Relaxed structures: P42/mnm CoF2(100) on Fd-3m MgAl2O4(110)

3 cells of CoF2(100) on 1 of MgAl2O4(110), with [01-1] along [1-10]; the film is strained by +3.5% and +0.5% in the plane and −2.9% along its normal. The learned potential PET-MAD placed the film on the substrate, for up to three pairs of terminations. DFT then relaxed up to 6 Å on each side of the interface, with the rest of the substrate held and the rest of the film rigid, and the same atoms of each slab alone.

The interface (28 Al, 24 Co, 48 F, 14 Mg and 56 O atoms), relaxed in r2SCAN+rVV10:
170
Lattice="5.7005 0 0 0 8.0617 0 0 0 51.84" pbc="T T F"
O 3.697 4.549 6.74
O 2.929 1.198 6.945
Al 3.006 3.001 7.073
Mg 2.95 5.984 7.939
O 1.476 2.97 8.003
Mg 5.477 4.125 7.992
O 1.402 7.169 8.148
Al 1.571 0.89 8.219
O 4.378 7.204 8.256
Al 4.166 0.88 8.361
O 4.21 2.736 8.404
O 0.067 0.906 9.28
Al 0.059 6.991 9.432
O 2.78 1.151 9.562
Al 2.868 3.035 9.707
O 2.862 4.902 9.687
O 0.004 5.119 9.66
Mg 0.008 1.99 10.944
O 1.563 3.14 11.001
Al 1.419 5.048 10.968
Al 4.286 5.063 10.981
O 1.259 6.923 10.972
O 4.456 6.942 10.993
Mg 2.849 7.974 11.047
O 4.139 3.13 11.053
O 2.85 4.93 12.255
O 0 5.147 12.255
Al 2.85 3.023 12.409
Al 0 7.054 12.409
O 0 0.899 12.562
O 2.85 1.116 12.562
Al 1.425 1.008 13.834
Al 4.275 1.008 13.834
O 1.578 2.915 13.834
O 4.122 2.915 13.834
Mg 0 4.031 13.834
Mg 2.85 6.046 13.834
O 1.272 7.162 13.834
O 4.429 7.162 13.834
O 0 0.899 15.105
O 2.85 1.116 15.105
Al 2.85 3.023 15.259
Al 0 7.054 15.259
O 2.85 4.93 15.412
O 0 5.147 15.412
Mg 2.85 0 16.684
Mg 0 2.015 16.684
O 1.578 3.131 16.684
O 4.122 3.131 16.684
Al 1.425 5.039 16.684
Al 4.275 5.039 16.684
O 1.272 6.946 16.684
O 4.429 6.946 16.684
O 2.85 4.93 17.956
O 0 5.147 17.956
Al 2.85 3.023 18.109
Al 0 7.054 18.109
O 0 0.899 18.262
O 2.85 1.116 18.262
Al 1.425 1.008 19.534
Al 4.275 1.008 19.534
O 1.578 2.915 19.534
O 4.122 2.915 19.534
Mg 0 4.031 19.534
Mg 2.85 6.046 19.534
O 1.272 7.162 19.534
O 4.429 7.162 19.534
O 0 0.899 20.806
O 2.85 1.116 20.806
Al 2.85 3.023 20.959
Al 0 7.054 20.959
O 2.85 4.93 21.113
O 0 5.147 21.113
Mg 5.698 2.019 22.366
O 1.572 3.139 22.351
O 4.127 3.143 22.355
Al 1.427 5.07 22.393
Al 4.269 5.069 22.397
O 1.26 6.942 22.378
O 4.436 6.938 22.381
Mg 2.849 8.025 22.399
Al 2.848 3.028 23.684
O 2.84 4.925 23.722
O 0.001 5.136 23.676
O 5.684 0.905 23.947
Al 5.696 7.018 23.897
O 2.859 1.148 23.953
O 1.519 2.874 25.106
O 4.171 2.942 25.129
Al 1.398 0.934 25.157
Al 4.287 0.92 25.159
O 1.326 7.215 25.168
O 4.36 7.181 25.187
Mg 0.021 4.081 25.263
Mg 2.806 6.093 25.525
Al 2.851 3.042 26.253
F 5.678 1.171 26.441
O 2.858 1.287 26.553
O 2.534 4.529 27.018
F 5.468 4.678 27.126
F 3.13 6.963 27.598
Co 4.84 6.283 28.119
Co 3.184 0.797 28.34
Co 1.386 4.014 28.422
F 4.91 0.087 29.085
F 2.919 2.736 29.101
F 0.819 5.735 29.216
F 0.104 2.904 29.519
F 1.973 0.168 29.728
F 3.843 5.487 29.69
Co 0.288 0.998 30.493
Co 4.086 3.646 30.479
Co 2.149 6.367 30.549
F 2.331 4.452 31.336
F 4.3 1.793 31.353
F 0.507 7.235 31.47
F 1.446 1.826 31.873
F 5.222 4.479 31.884
F 3.351 7.177 31.893
Co 3.117 0.979 32.767
Co 1.217 3.666 32.767
Co 5.017 6.353 32.767
F 4.799 0.151 33.665
F 2.899 2.838 33.665
F 0.999 5.525 33.665
F 1.947 0.149 34.118
F 0.046 2.836 34.118
F 3.847 5.523 34.118
Co 0.267 0.98 35.017
Co 4.068 3.667 35.017
Co 2.167 6.355 35.017
F 4.289 1.81 35.917
F 2.389 4.497 35.917
F 0.489 7.185 35.917
F 1.437 1.808 36.369
F 5.238 4.495 36.369
F 3.337 7.183 36.369
Co 3.117 0.979 37.267
Co 1.217 3.666 37.267
Co 5.017 6.353 37.267
F 4.799 0.151 38.165
F 2.899 2.838 38.165
F 0.999 5.525 38.165
F 1.947 0.149 38.618
F 0.046 2.836 38.618
F 3.847 5.523 38.618
Co 0.267 0.98 39.517
Co 4.068 3.667 39.517
Co 2.167 6.355 39.517
F 4.279 1.8 40.413
F 2.378 4.488 40.413
F 0.478 7.175 40.413
F 1.431 1.795 40.894
F 5.231 4.482 40.894
F 3.331 7.169 40.894
Co 3.122 0.978 41.791
Co 1.222 3.665 41.791
Co 5.023 6.353 41.791
F 4.828 0.17 42.678
F 2.928 2.857 42.678
F 1.028 5.545 42.678
F 2.029 0.199 43.22
F 0.129 2.886 43.22
F 3.929 5.574 43.22
Co 0.207 0.96 44.122
Co 4.008 3.647 44.122
Co 2.108 6.335 44.122
F 4.519 2.002 45.053
F 2.618 4.689 45.053
F 0.718 7.376 45.053

The strained slab of P42/mnm CoF2(100) alone (24 Co and 48 F atoms), relaxed in r2SCAN+rVV10:
72
Lattice="5.7005 0 0 0 8.0617 0 0 0 32" pbc="T T F"
F 1.6 2.063 7.089
F 5.403 4.753 7.089
F 3.5 7.439 7.091
Co 3.013 1.028 8.023
Co 1.114 3.715 8.022
Co 4.915 6.403 8.023
F 4.87 0.213 8.916
F 2.968 2.901 8.915
F 1.071 5.588 8.915
F 1.97 0.183 9.48
F 0.071 2.87 9.48
F 3.872 5.559 9.481
Co 0.27 0.989 10.359
Co 4.071 3.676 10.358
Co 2.171 6.363 10.36
F 4.284 1.811 11.243
F 2.385 4.498 11.243
F 0.483 7.186 11.242
F 1.437 1.816 11.734
F 5.236 4.502 11.734
F 3.337 7.189 11.736
Co 3.117 0.985 12.625
Co 1.217 3.672 12.625
Co 5.017 6.359 12.625
F 4.799 0.157 13.523
F 2.899 2.844 13.523
F 0.999 5.532 13.523
F 1.947 0.155 13.976
F 0.046 2.843 13.976
F 3.847 5.53 13.976
Co 0.267 0.986 14.875
Co 4.067 3.674 14.875
Co 2.167 6.361 14.875
F 4.289 1.817 15.775
F 2.389 4.504 15.775
F 0.489 7.191 15.775
F 1.437 1.814 16.226
F 5.237 4.502 16.226
F 3.337 7.189 16.226
Co 3.117 0.985 17.124
Co 1.217 3.672 17.124
Co 5.017 6.359 17.124
F 4.799 0.157 18.023
F 2.899 2.844 18.023
F 0.999 5.532 18.023
F 1.947 0.155 18.475
F 0.046 2.843 18.475
F 3.847 5.53 18.475
Co 0.267 0.986 19.375
Co 4.067 3.674 19.375
Co 2.167 6.361 19.375
F 4.279 1.807 20.271
F 2.378 4.494 20.271
F 0.478 7.181 20.271
F 1.431 1.801 20.751
F 5.231 4.489 20.751
F 3.331 7.176 20.751
Co 3.122 0.984 21.649
Co 1.222 3.672 21.649
Co 5.022 6.359 21.649
F 4.828 0.177 22.535
F 2.928 2.864 22.535
F 1.028 5.551 22.535
F 2.029 0.205 23.078
F 0.129 2.893 23.078
F 3.929 5.58 23.078
Co 0.207 0.967 23.98
Co 4.008 3.654 23.98
Co 2.107 6.341 23.98
F 4.519 2.008 24.911
F 2.618 4.695 24.911
F 0.718 7.382 24.911
